Relaxed structures from a DFT study of an O vacancy holding one H in amorphous In-Ga-Zn oxide (In:Ga:Zn = 10:1:1)

They can include metastable forms and reference structures, such as a clean host or a free molecule. Learned potentials proposed many of the starting structures, and made any amorphous part.

A periodic cell (Ga6HIn60O104Zn6, charge +1), relaxed in r2SCAN:
177
Lattice="13.3499 0 0 0 13.3499 0 0 0 13.3499" pbc="T T T"
O 7.352 3.651 0.117
In 10.359 12.832 0.129
O 3.586 3.483 0.153
O 11.014 8.668 0.198
O 9.458 5.958 0.449
Zn 0.531 0.479 0.62
In 7.57 1.495 0.58
O 0.355 4.087 0.705
O 6.163 9.757 0.674
In 3.99 1.461 0.943
In 12.154 2.697 1.002
In 2.239 4.981 1.002
O 0.807 9.159 1.081
O 3.96 12.586 1.074
O 1.363 12.207 1.295
In 12.765 7.533 1.414
O 5.646 5.371 1.455
O 8.6 10.318 1.603
In 5.668 11.619 1.686
O 4.315 7.92 1.755
O 7.219 13.082 1.798
In 10.265 9.376 2.099
Zn 0.391 10.766 2.061
O 10.47 12.516 2.148
Ga 9.645 6.086 2.24
O 1.226 6.646 2.212
In 2.433 8.486 2.224
O 13.171 1.331 2.296
O 5.412 2.334 2.265
In 6.889 4.075 2.378
In 7.13 8.893 2.438
O 10.964 3.483 2.474
O 7.976 2.25 2.589
O 11.467 6.275 2.641
O 2.833 1.482 2.749
O 9.029 7.768 2.763
O 3.196 4.877 2.927
O 12.053 8.981 3.037
In 8.607 11.923 3.021
In 2.833 12.545 3.031
In 4.788 6.344 3.116
O 2.744 10.333 3.306
In 11.851 0.172 3.43
O 8.632 5.019 3.367
O 6.654 10.675 3.405
In 6.455 0.937 3.548
O 12.982 11.741 3.541
O 4.918 12.71 3.567
In 4.054 3.071 3.748
O 0.687 3.884 3.744
O 6.447 7.401 3.699
In 9.547 2.8 3.826
In 12.146 4.582 3.852
In 1.207 1.896 4.018
O 5.635 4.532 4.167
In 1.705 5.775 4.177
O 3.02 7.646 4.177
Zn 11.664 7.417 4.339
O 9.819 10.593 4.295
O 10.208 0.89 4.459
In 11.837 10.54 4.715
O 7.688 12.917 4.709
In 8.104 6.738 4.828
Ga 3.24 9.358 4.849
O 13.064 6.185 5.004
O 2.177 13.26 4.957
O 12.943 1.105 5.121
O 5.388 1.882 5.11
In 5.896 11.667 5.158
O 2.778 2.571 5.418
O 10.93 3.713 5.355
O 8.197 2.724 5.476
O 10.135 6.738 5.535
O 7.894 8.626 5.71
O 12.022 8.743 5.833
O 4.71 9.966 5.787
In 6.343 3.577 5.934
Zn 3.885 0.916 6.053
O 2.197 5.389 6.144
In 9.075 0.483 6.165
O 2.142 10 6.176
In 8.925 10.384 6.218
O 7.455 5.4 6.431
In 0.68 12.933 6.351
O 12.756 11.284 6.493
O 4.745 12.629 6.649
In 11.968 2.254 6.68
In 9.296 4.048 6.711
Ga 10.753 7.779 6.911
In 6.23 8.87 6.882
In 0.383 9.34 6.894
In 0.311 5.75 7.014
O 6.995 10.895 6.954
O 10.036 12.009 6.982
O 4.713 7.48 7.123
In 2.956 3.724 7.163
In 3.527 11.081 7.435
O 10.006 2.068 7.457
O 13.123 3.8 7.52
O 5.014 4.114 7.497
O 7.68 0.394 7.637
O 12.915 0.714 7.736
O 9.957 9.213 7.727
O 1.113 7.567 7.775
O 3.804 1.776 8.021
In 5.858 5.958 7.999
O 11.894 6.855 8.041
O 1.865 12.274 8.098
In 11.492 11.399 8.387
O 9.56 4.986 8.477
In 3.067 7.738 8.549
In 6.503 12.342 8.521
O 7.326 3.16 8.603
O 7.148 8.221 8.72
O 2.178 4.662 8.848
O 12.976 9.767 8.763
O 2.914 9.774 9.112
In 8.563 1.523 9.157
O 4.583 11.904 9.213
In 3.041 0.215 9.309
In 5.345 2.624 9.322
In 0.479 3.596 9.517
In 8.769 9.386 9.478
Ga 13.147 0.721 9.562
Ga 8.267 4.443 9.705
In 10.861 5.948 9.688
O 4.446 6.689 9.687
In 13.19 7.803 9.726
O 6.848 5.538 9.769
O 1.467 1.528 9.932
In 1.067 10.937 9.899
O 7.667 11.156 9.918
O 12.781 12.309 9.892
O 6.621 0.79 10.031
O 12.283 2.261 10.113
O 10.436 10.642 10.138
O 10.019 0.429 10.167
O 12.743 5.399 10.241
O 1.764 7.285 10.394
In 6.441 7.42 10.579
Zn 9.2 12.166 10.65
In 3.006 5.508 10.73
O 11.167 7.892 10.694
O 4.144 1.174 10.78
O 9.003 3.078 10.787
O 4.484 3.873 10.938
In 4.118 10.582 10.895
O 9.319 5.727 11.108
O 2.458 11.953 11.116
O 5.633 9.209 11.308
O 0.25 9.477 11.3
O 1.462 4.078 11.408
Ga 5.622 0.271 11.503
In 10.796 1.875 11.487
O 8.307 8.664 11.466
In 2.735 2.46 11.692
In 11.607 9.869 11.75
O 5.523 11.875 12.016
In 7.186 10.499 12.182
In 13.041 4.943 12.277
In 9.744 7.43 12.334
O 5.91 6.571 12.383
In 1.579 8.137 12.375
O 8.762 11.878 12.504
O 11.26 3.707 12.638
In 9.174 4.218 12.646
O 3.194 9.427 12.556
O 2.901 6.349 12.827
O 13.227 6.911 12.849
H 11.587 11.4 12.825
In 5.396 4.583 12.871
O 5.742 1.294 13.011
Zn 2.581 12.273 13.033
O 12.103 0.871 13.1
O 2.218 0.991 13.087
In 4.799 8.171 13.125
O 9.483 1.41 13.188

A periodic cell (Ga6HIn60O104Zn6, charge +1), relaxed in HSE06:
177
Lattice="13.3499 0 0 0 13.3499 0 0 0 13.3499" pbc="T T T"
O 3.591 3.472 0.14
O 7.357 3.659 0.107
O 11.003 8.67 0.165
In 10.343 12.838 0.151
O 9.461 5.969 0.432
Zn 0.534 0.482 0.64
In 7.567 1.513 0.596
O 0.361 4.064 0.694
O 6.185 9.776 0.691
In 3.999 1.464 0.945
In 12.155 2.695 1.017
In 2.236 4.961 0.995
O 0.805 9.142 1.108
O 3.982 12.586 1.082
O 1.382 12.211 1.306
O 5.648 5.358 1.438
In 12.783 7.51 1.433
O 4.273 7.893 1.718
O 8.622 10.343 1.665
In 5.689 11.639 1.707
O 7.229 13.094 1.818
In 10.27 9.35 2.05
Zn 0.397 10.775 2.054
Ga 9.641 6.095 2.225
O 1.228 6.633 2.229
In 2.423 8.475 2.244
O 10.436 12.595 2.167
O 13.168 1.328 2.309
O 5.419 2.333 2.263
In 6.893 4.083 2.369
O 10.978 3.441 2.51
In 7.154 8.924 2.462
O 7.974 2.269 2.6
O 11.466 6.251 2.631
O 2.843 1.497 2.746
O 9.034 7.778 2.734
O 3.195 4.875 2.914
O 12.019 8.958 3.031
In 2.847 12.545 3.027
In 4.793 6.348 3.078
In 8.621 11.941 3.057
O 8.622 5.038 3.347
O 2.753 10.325 3.311
In 11.844 0.189 3.448
O 6.644 10.69 3.416
In 6.456 0.943 3.549
O 12.912 11.726 3.511
O 4.922 12.721 3.574
In 4.056 3.073 3.731
O 6.46 7.395 3.654
In 9.542 2.79 3.847
O 0.682 3.869 3.765
In 12.145 4.567 3.861
In 1.214 1.883 4.021
O 5.625 4.546 4.135
In 1.705 5.754 4.171
O 3.033 7.643 4.174
Zn 11.654 7.404 4.336
O 9.812 10.632 4.352
O 10.209 0.896 4.503
In 11.823 10.525 4.712
O 7.68 12.935 4.722
In 8.093 6.75 4.828
Ga 3.254 9.355 4.85
O 2.105 13.26 4.9
O 13.06 6.171 4.999
O 12.932 1.125 5.125
O 5.407 1.915 5.09
In 5.893 11.677 5.164
O 2.801 2.564 5.421
O 10.919 3.726 5.364
O 8.191 2.765 5.484
O 10.121 6.777 5.524
O 7.862 8.634 5.709
O 12.038 8.744 5.836
O 4.714 9.972 5.795
In 6.343 3.622 5.891
Zn 3.932 0.956 6.066
O 2.178 5.367 6.134
In 9.086 0.456 6.198
O 2.155 9.986 6.181
In 8.914 10.374 6.241
In 0.669 12.941 6.346
O 7.448 5.42 6.422
O 12.761 11.283 6.478
O 4.704 12.63 6.611
In 11.962 2.264 6.68
In 9.294 4.038 6.723
Ga 10.765 7.781 6.91
In 6.224 8.886 6.899
In 0.397 9.339 6.881
In 0.309 5.745 7.004
O 6.989 10.912 6.956
O 10.028 11.989 7.029
In 2.975 3.73 7.155
O 4.717 7.498 7.154
In 3.522 11.091 7.426
O 10.003 2.062 7.454
O 13.079 3.824 7.539
O 5.024 4.126 7.461
O 7.696 0.387 7.666
O 12.944 0.748 7.725
O 9.937 9.191 7.731
O 1.118 7.561 7.757
O 3.835 1.791 8.037
In 5.838 5.956 7.989
O 11.897 6.856 8.045
O 1.88 12.29 8.086
In 11.507 11.369 8.381
O 9.563 4.982 8.474
In 3.055 7.748 8.558
In 6.53 12.333 8.551
O 7.312 3.167 8.657
O 7.123 8.283 8.74
O 13.004 9.766 8.746
O 2.174 4.613 8.843
O 2.919 9.78 9.108
In 8.553 1.536 9.178
O 4.595 11.903 9.188
In 3.057 0.223 9.293
In 5.348 2.621 9.339
Ga 13.163 0.711 9.549
In 0.464 3.58 9.514
In 8.768 9.389 9.488
Ga 8.269 4.464 9.711
O 6.875 5.596 9.729
In 10.872 5.932 9.681
O 4.415 6.674 9.68
In 13.18 7.816 9.708
O 1.479 1.509 9.924
In 1.077 10.931 9.904
O 7.693 11.163 9.926
O 12.797 12.298 9.852
O 6.607 0.795 10.036
O 12.301 2.228 10.145
O 10.461 10.619 10.132
O 9.991 0.451 10.195
O 12.722 5.351 10.259
O 1.731 7.264 10.374
In 6.405 7.437 10.565
In 2.986 5.484 10.715
O 11.187 7.872 10.687
Zn 9.243 12.151 10.663
O 4.133 1.167 10.789
O 9.017 3.1 10.791
O 4.496 3.874 10.933
In 4.123 10.585 10.881
O 9.332 5.727 11.098
O 2.468 11.93 11.117
O 5.643 9.23 11.314
O 0.249 9.468 11.292
O 1.454 4.046 11.393
Ga 5.618 0.276 11.508
In 10.796 1.876 11.503
O 8.31 8.659 11.459
In 2.728 2.447 11.693
In 11.617 9.868 11.755
O 5.533 11.873 11.985
In 7.192 10.508 12.171
In 13.047 4.929 12.281
In 9.749 7.428 12.308
O 5.855 6.587 12.359
In 1.576 8.097 12.357
O 3.19 9.378 12.508
O 8.815 11.806 12.51
In 9.177 4.23 12.639
O 11.253 3.698 12.663
O 2.838 6.291 12.798
H 11.603 11.398 12.836
In 5.384 4.595 12.863
O 13.226 6.891 12.873
O 5.752 1.273 13.027
Zn 2.594 12.289 13.037
O 12.084 0.874 13.128
O 2.225 0.991 13.096
In 4.822 8.216 13.13
O 9.45 1.379 13.165

A periodic cell (Ga6In60O105Zn6), relaxed in r2SCAN:
177
Lattice="13.3499 0 0 0 13.3499 0 0 0 13.3499" pbc="T T T"
O 3.591 3.504 0.146
O 7.321 3.648 0.124
O 11.035 8.422 0.088
O 11.629 11.05 0.337
In 10.385 12.837 0.265
O 9.395 5.884 0.434
Zn 0.556 0.498 0.623
In 7.571 1.502 0.617
O 0.372 4.076 0.689
O 6.217 9.783 0.707
In 3.998 1.477 0.946
In 12.168 2.694 1.023
In 2.237 5.018 0.984
O 0.767 9.153 0.982
O 3.964 12.594 1.072
O 1.373 12.188 1.237
O 5.641 5.414 1.447
In 12.768 7.482 1.378
Zn 13.3 10.926 1.502
O 8.668 10.486 1.643
O 4.201 7.934 1.708
In 10.405 9.547 1.742
In 5.658 11.628 1.742
O 7.173 13.12 1.828
Ga 9.621 6.175 2.203
O 1.228 6.687 2.207
In 2.356 8.605 2.227
O 13.201 1.336 2.304
O 5.417 2.386 2.256
O 10.223 13.067 2.291
In 6.903 4.133 2.373
O 10.986 3.404 2.535
In 7.276 8.977 2.456
O 7.976 2.297 2.622
O 11.457 6.236 2.597
O 9.134 7.914 2.592
O 2.852 1.503 2.737
O 3.19 4.918 2.906
O 11.994 8.963 2.953
In 2.789 12.506 3.002
In 4.778 6.424 3.083
In 8.602 11.999 3.105
O 2.912 10.347 3.318
O 12.826 11.761 3.293
O 8.621 5.114 3.356
O 6.694 10.719 3.448
In 11.843 0.248 3.504
In 6.421 0.978 3.55
O 6.491 7.449 3.63
O 4.902 12.73 3.579
In 4.05 3.128 3.721
O 0.678 3.918 3.728
In 9.546 2.779 3.876
In 12.126 4.598 3.865
In 1.226 1.931 3.986
O 5.625 4.601 4.152
In 1.691 5.812 4.154
O 3.036 7.663 4.162
Zn 11.604 7.443 4.26
O 9.835 10.804 4.425
In 11.869 10.517 4.573
O 10.373 1.036 4.779
In 8.069 6.757 4.844
O 7.67 13.021 4.755
Ga 3.313 9.352 4.858
O 2.148 13.253 4.91
O 13.04 6.224 4.976
O 13.017 1.149 5.141
O 5.362 1.938 5.096
In 5.899 11.713 5.186
O 2.775 2.592 5.399
O 10.904 3.782 5.386
O 8.165 2.78 5.491
O 10.111 6.775 5.489
O 7.914 8.664 5.717
O 12.011 8.758 5.773
O 4.754 9.982 5.821
In 6.313 3.633 5.913
Zn 3.865 0.941 6.011
O 2.179 5.41 6.122
O 2.172 9.979 6.165
In 9.047 0.488 6.261
In 8.969 10.415 6.286
In 0.679 12.949 6.345
O 7.417 5.446 6.443
O 12.748 11.3 6.386
In 11.896 2.22 6.641
O 4.681 12.657 6.616
In 9.267 4.072 6.73
In 0.369 9.371 6.834
Ga 10.766 7.788 6.868
In 6.273 8.908 6.928
In 0.286 5.75 6.985
O 7.016 10.946 6.977
In 2.942 3.744 7.142
O 4.731 7.525 7.137
O 9.961 12.053 7.204
In 3.53 11.091 7.423
O 9.963 2.13 7.525
O 13.125 3.761 7.474
O 4.993 4.147 7.486
O 7.603 0.462 7.67
O 12.783 0.624 7.736
O 1.089 7.595 7.739
O 9.997 9.203 7.747
O 3.805 1.803 8.007
In 5.838 5.978 8.012
O 11.898 6.835 7.986
O 1.862 12.291 8.083
In 11.541 11.478 8.426
O 9.492 5.056 8.464
In 3.037 7.76 8.525
O 7.295 3.189 8.647
In 6.575 12.325 8.605
O 12.998 9.823 8.716
O 2.164 4.697 8.818
O 7.199 8.273 8.752
O 2.917 9.796 9.111
In 8.556 1.549 9.198
O 4.616 11.905 9.193
In 3.064 0.224 9.281
In 5.336 2.639 9.312
Ga 13.155 0.731 9.544
In 0.482 3.593 9.475
In 8.888 9.356 9.542
In 10.871 5.918 9.647
Ga 8.254 4.469 9.738
O 4.424 6.728 9.68
In 13.152 7.847 9.69
O 6.835 5.577 9.781
O 1.479 1.538 9.863
In 1.084 10.938 9.905
O 7.752 11.136 9.963
O 12.822 12.33 9.954
O 10.054 0.425 10.137
O 6.654 0.774 10.076
O 12.305 2.261 10.13
O 12.737 5.362 10.211
O 10.533 10.639 10.24
O 1.728 7.308 10.359
In 6.429 7.463 10.573
O 11.108 7.856 10.595
In 2.984 5.53 10.707
Zn 9.281 12.169 10.686
O 4.161 1.189 10.758
O 9.014 3.058 10.771
O 4.474 3.896 10.921
In 4.135 10.597 10.883
O 9.327 5.632 11.094
O 2.485 11.979 11.091
O 5.663 9.251 11.326
O 0.227 9.48 11.285
O 1.465 4.065 11.369
Ga 5.627 0.291 11.524
In 10.824 1.83 11.5
O 8.314 8.651 11.495
In 2.761 2.483 11.682
In 11.624 9.857 11.884
O 5.546 11.887 12.004
In 13.044 4.902 12.246
In 7.224 10.534 12.193
In 9.695 7.32 12.28
O 5.902 6.61 12.378
In 1.582 8.138 12.363
O 3.201 9.44 12.51
O 8.865 11.846 12.529
O 11.277 3.677 12.65
In 9.179 4.12 12.666
O 2.898 6.338 12.78
O 13.27 6.857 12.818
In 5.383 4.623 12.868
O 5.739 1.308 13.026
Zn 2.603 12.291 13.011
O 12.103 0.859 13.119
O 2.235 1.011 13.067
In 4.824 8.227 13.141
O 9.46 1.435 13.154

A periodic cell (Ga6HIn60O104Zn6, charge -1), relaxed in r2SCAN:
177
Lattice="13.3499 0 0 0 13.3499 0 0 0 13.3499" pbc="T T T"
O 3.593 3.506 0.136
O 7.324 3.608 0.082
In 10.39 12.731 0.116
O 10.975 8.304 0.442
O 9.328 5.934 0.46
Zn 0.596 0.502 0.591
In 7.614 1.441 0.555
O 0.37 4.08 0.692
O 6.14 9.723 0.703
In 4.009 1.444 0.914
In 12.181 2.669 1.014
In 2.223 5.037 0.966
O 0.756 9.144 1.027
O 3.931 12.562 1.061
O 1.326 12.151 1.194
O 5.662 5.393 1.434
In 12.712 7.474 1.398
H 11.7 10.765 1.391
O 8.647 10.335 1.634
O 4.146 7.872 1.684
Zn 13.313 10.893 1.705
In 5.636 11.593 1.699
O 7.162 13.081 1.792
In 10.382 9.434 2.071
O 5.403 2.369 2.227
Ga 9.638 6.136 2.223
O 1.179 6.651 2.207
O 10.282 12.904 2.169
O 13.205 1.287 2.322
In 6.908 4.09 2.341
In 2.324 8.559 2.251
In 7.213 8.932 2.445
O 11 3.354 2.524
O 7.97 2.249 2.576
O 2.831 1.488 2.692
O 11.449 6.166 2.668
O 3.178 4.918 2.885
O 9.076 7.797 2.872
In 8.596 11.953 3.021
In 2.775 12.498 2.982
In 4.766 6.388 3.061
O 12.088 8.832 3.167
O 2.903 10.345 3.287
O 8.625 5.03 3.351
O 6.667 10.701 3.419
In 11.817 0.199 3.479
In 6.407 0.951 3.505
O 12.989 11.807 3.538
O 4.887 12.724 3.543
O 6.425 7.441 3.647
In 4.032 3.113 3.679
O 0.704 3.874 3.701
In 9.527 2.775 3.84
In 12.149 4.523 3.868
In 1.208 1.882 3.992
O 5.61 4.578 4.115
In 1.666 5.791 4.15
O 2.973 7.68 4.175
O 9.863 10.68 4.304
Zn 11.642 7.332 4.379
In 11.902 10.471 4.623
O 10.286 0.972 4.652
O 7.659 12.985 4.694
In 8.098 6.789 4.783
Ga 3.27 9.375 4.853
O 2.126 13.283 4.875
O 13.045 6.12 5.049
O 5.38 1.945 5.066
O 12.983 1.138 5.213
In 5.884 11.706 5.154
O 2.78 2.598 5.364
O 10.932 3.7 5.372
O 8.176 2.803 5.495
O 10.096 6.609 5.623
O 7.887 8.675 5.667
O 4.729 9.982 5.813
In 6.309 3.658 5.881
O 11.978 8.718 5.864
Zn 3.861 0.972 5.97
O 2.2 5.407 6.097
O 2.112 10.087 6.11
In 8.963 0.541 6.202
In 8.978 10.391 6.225
In 0.671 12.895 6.297
O 7.418 5.458 6.407
O 12.716 11.287 6.433
O 4.633 12.678 6.54
In 9.318 4.194 6.634
In 11.883 2.172 6.717
Ga 10.76 7.724 6.932
In 6.283 8.912 6.931
In 0.366 9.352 6.852
O 7.014 10.935 6.935
O 9.933 12.092 7.005
In 2.924 3.768 7.114
In 0.34 5.734 7.067
O 4.725 7.55 7.122
In 3.541 11.113 7.378
O 9.933 2.138 7.499
O 13.153 3.696 7.482
O 4.993 4.239 7.466
O 1.147 7.605 7.643
O 7.558 0.46 7.67
O 9.908 9.134 7.701
O 12.672 0.427 7.826
O 3.758 1.886 7.966
In 5.917 6.077 8.01
O 11.932 6.814 8.051
O 1.879 12.338 8.069
In 11.528 11.72 8.318
O 9.428 5 8.477
In 3.023 7.756 8.494
In 6.68 12.227 8.635
O 7.196 8.073 8.706
O 13.016 9.886 8.711
O 7.21 3.084 8.784
O 2.081 4.773 8.777
O 2.954 9.807 9.056
O 4.665 11.911 9.139
In 8.576 1.513 9.198
In 3.16 0.239 9.254
In 5.2 2.894 9.257
In 0.465 3.607 9.503
Ga 13.227 0.717 9.601
In 9.059 9.262 9.604
In 10.814 5.873 9.658
O 4.351 6.739 9.69
Ga 8.21 4.422 9.768
O 6.736 5.467 9.835
In 12.96 8.039 9.81
In 1.179 10.927 9.828
O 1.551 1.531 9.868
O 7.726 10.899 9.936
O 10.513 10.842 9.991
O 10.104 0.389 10.122
O 12.338 2.228 10.127
O 12.903 12.329 10.099
O 7.126 0.282 10.314
O 12.642 5.265 10.256
O 1.557 7.42 10.362
O 10.9 7.868 10.447
O 4.403 1.25 10.617
In 6.508 7.415 10.619
In 2.872 5.629 10.726
Zn 9.027 12.248 10.676
O 9.049 3.056 10.783
In 4.155 10.587 10.839
O 4.35 3.957 10.914
O 2.541 12.019 11.027
O 9.273 5.693 11.123
O 5.61 9.174 11.312
O 0.119 9.695 11.314
O 1.462 4.071 11.377
Ga 5.744 0.215 11.501
In 10.83 1.832 11.498
O 8.293 8.581 11.517
In 2.814 2.489 11.64
In 11.857 11.098 11.652
O 5.476 11.829 12.024
In 7.172 10.438 12.184
In 13.018 4.911 12.271
In 9.838 7.429 12.335
O 5.812 6.577 12.366
In 1.43 8.267 12.375
O 3.129 9.49 12.468
O 8.641 11.882 12.534
O 11.245 3.689 12.669
In 9.173 4.198 12.66
O 2.804 6.424 12.777
O 13.169 6.894 12.78
In 5.383 4.598 12.864
O 2.296 0.984 12.994
O 5.757 1.259 12.999
Zn 2.612 12.221 12.978
O 12.21 0.944 13.078
O 9.513 1.346 13.146
In 4.695 8.184 13.093

A periodic cell (Ga6HIn60O104Zn6, charge -1), relaxed in HSE06:
177
Lattice="13.3499 0 0 0 13.3499 0 0 0 13.3499" pbc="T T T"
O 3.604 3.506 0.125
O 7.326 3.615 0.072
In 10.381 12.722 0.127
O 10.968 8.272 0.437
O 9.32 5.939 0.452
Zn 0.597 0.516 0.612
In 7.61 1.459 0.57
O 0.382 4.062 0.677
O 6.152 9.738 0.714
In 4.016 1.45 0.917
In 12.184 2.681 1.039
In 2.218 5.031 0.959
O 0.765 9.123 1.033
O 3.948 12.565 1.073
O 1.331 12.162 1.206
O 5.666 5.385 1.422
In 12.713 7.465 1.397
H 11.696 10.754 1.358
O 4.119 7.849 1.654
O 8.658 10.346 1.69
Zn 13.327 10.883 1.721
In 5.656 11.611 1.712
O 7.176 13.091 1.809
In 10.393 9.432 2.034
O 5.406 2.366 2.228
Ga 9.637 6.151 2.214
O 1.171 6.644 2.215
O 10.288 12.89 2.174
O 13.2 1.292 2.342
In 6.91 4.099 2.335
In 2.321 8.544 2.26
In 7.226 8.952 2.467
O 7.965 2.268 2.584
O 11.009 3.333 2.561
O 2.834 1.506 2.689
O 11.449 6.156 2.662
O 3.174 4.92 2.871
O 9.079 7.809 2.857
In 4.772 6.391 3.031
In 8.608 11.964 3.049
In 2.788 12.497 2.981
O 12.065 8.843 3.164
O 8.614 5.048 3.334
O 2.894 10.341 3.282
O 6.654 10.711 3.423
In 11.811 0.206 3.483
In 6.409 0.956 3.507
O 12.934 11.798 3.539
O 4.892 12.732 3.548
O 6.438 7.431 3.615
In 4.029 3.115 3.665
O 0.682 3.865 3.716
In 9.52 2.77 3.855
In 12.135 4.525 3.893
In 1.208 1.879 3.997
O 5.597 4.587 4.09
In 1.658 5.774 4.139
O 2.976 7.687 4.168
Zn 11.644 7.338 4.372
O 9.848 10.706 4.357
O 10.265 0.961 4.647
In 11.876 10.47 4.638
O 7.65 12.993 4.702
In 8.109 6.802 4.779
Ga 3.268 9.383 4.849
O 2.077 13.279 4.835
O 5.394 1.973 5.05
O 13.044 6.114 5.051
O 12.974 1.151 5.222
In 5.881 11.707 5.154
O 2.795 2.593 5.363
O 10.91 3.705 5.385
O 8.164 2.82 5.496
O 10.107 6.669 5.6
O 7.861 8.677 5.667
In 6.307 3.695 5.843
O 4.724 9.987 5.818
O 12.008 8.731 5.871
Zn 3.9 1.001 5.98
O 2.188 5.369 6.073
O 2.118 10.102 6.107
In 8.98 0.507 6.218
In 8.963 10.376 6.247
In 0.663 12.901 6.29
O 7.425 5.465 6.397
O 12.726 11.288 6.439
O 4.613 12.677 6.512
In 11.886 2.181 6.724
In 9.303 4.141 6.666
In 0.391 9.349 6.85
Ga 10.791 7.733 6.93
In 6.274 8.921 6.935
O 7.005 10.938 6.938
O 9.939 12.069 7.021
In 2.947 3.773 7.106
In 0.358 5.733 7.063
O 4.738 7.554 7.145
In 3.534 11.127 7.371
O 9.935 2.115 7.494
O 13.11 3.718 7.501
O 5.013 4.243 7.452
O 1.204 7.597 7.573
O 7.59 0.442 7.692
O 9.892 9.11 7.703
O 12.678 0.435 7.821
O 3.779 1.901 7.975
In 5.927 6.08 7.996
O 11.955 6.831 8.066
O 1.891 12.356 8.062
In 11.547 11.71 8.304
O 9.44 4.984 8.479
In 3.024 7.77 8.496
In 6.689 12.225 8.647
O 7.176 8.102 8.712
O 13.054 9.879 8.705
O 7.206 3.076 8.841
O 2.066 4.741 8.762
O 2.961 9.817 9.052
O 4.668 11.919 9.123
In 3.17 0.249 9.245
In 8.572 1.509 9.224
In 5.197 2.907 9.261
In 0.446 3.594 9.502
Ga 13.241 0.709 9.592
In 10.823 5.873 9.648
In 9.052 9.269 9.6
O 4.315 6.728 9.688
Ga 8.218 4.43 9.78
O 6.756 5.499 9.808
In 12.928 8.085 9.839
In 1.191 10.925 9.835
O 1.562 1.518 9.858
O 7.741 10.903 9.927
O 10.537 10.831 9.969
O 12.916 12.318 10.073
O 10.091 0.405 10.154
O 12.355 2.198 10.159
O 7.122 0.271 10.319
O 12.6 5.198 10.28
O 1.505 7.415 10.344
O 10.901 7.852 10.454
O 4.401 1.254 10.618
In 6.489 7.425 10.607
In 2.847 5.618 10.71
Zn 9.042 12.24 10.685
O 9.062 3.065 10.795
In 4.157 10.59 10.83
O 4.349 3.959 10.907
O 2.547 12.003 11.033
O 9.284 5.69 11.116
O 5.618 9.188 11.31
O 0.114 9.71 11.32
O 1.458 4.054 11.359
Ga 5.74 0.218 11.501
In 10.836 1.831 11.525
O 8.293 8.572 11.497
In 2.818 2.492 11.639
In 11.859 11.131 11.634
O 5.478 11.826 11.999
In 7.167 10.439 12.17
In 13.018 4.896 12.275
O 5.776 6.59 12.346
In 9.824 7.425 12.326
In 1.427 8.237 12.367
O 3.131 9.44 12.424
O 8.682 11.801 12.531
O 11.232 3.684 12.703
In 9.173 4.21 12.655
O 2.754 6.382 12.754
O 13.169 6.874 12.792
In 5.372 4.614 12.86
O 2.309 0.996 12.999
O 5.766 1.237 13.012
Zn 2.617 12.252 12.986
O 12.203 0.967 13.11
O 9.484 1.301 13.135
In 4.715 8.216 13.095
